Relaxed structures from a DFT study of gaseous MoCpF2; name: (cyclopentadienyl)difluoromolybdenum

They can include metastable forms and fragments. An ion may have rearranged or come apart. Learned potentials proposed many of the starting structures.

The neutral form of MoCpF2 (5 C, 2 F, 5 H and 1 Mo atoms, quartet), relaxed in ωB97X-D3(BJ):
13
pbc="F F F"
Mo 0.618 0.761 -0.907
C 0.682 -1.068 0.565
C 0.366 0.109 1.328
C -0.897 0.589 0.904
C -1.337 -0.253 -0.163
C -0.382 -1.306 -0.337
H 1.585 -1.67 0.666
H 0.989 0.546 2.11
H -1.413 1.471 1.281
H -2.269 -0.143 -0.718
H -0.442 -2.113 -1.067
F 0.877 2.641 -1.16
F 1.623 0.436 -2.503

The cation of MoCpF2 (5 C, 2 F, 5 H and 1 Mo atoms, charge +1, triplet), relaxed in ωB97X-D3(BJ):
13
pbc="F F F"
Mo 0.028 -1.122 0.729
C 0.051 -0.147 -1.338
C 1.147 0.418 -0.635
C 0.64 1.065 0.518
C -0.799 0.977 0.484
C -1.16 0.236 -0.663
H 0.113 -0.755 -2.243
H 2.202 0.269 -0.873
H 1.233 1.557 1.292
H -1.48 1.383 1.235
H -2.172 -0.046 -0.96
F 1.636 -1.99 0.905
F -1.441 -1.846 1.548

The anion of MoCpF2 (5 C, 2 F, 5 H and 1 Mo atoms, charge -1, triplet), relaxed in ωB97X-D3(BJ):
13
pbc="F F F"
Mo -0.706 0.929 0.45
C 0.064 -0.266 -1.376
C -0.675 -1.099 -0.465
C 0.067 -1.127 0.773
C 1.188 -0.227 0.65
C 1.187 0.261 -0.703
H -0.244 -0.013 -2.392
H -1.538 -1.713 -0.723
H -0.207 -1.686 1.669
H 1.978 -0.062 1.384
H 1.891 0.986 -1.114
F -1.819 1.259 2.049
F -1.185 2.758 -0.203
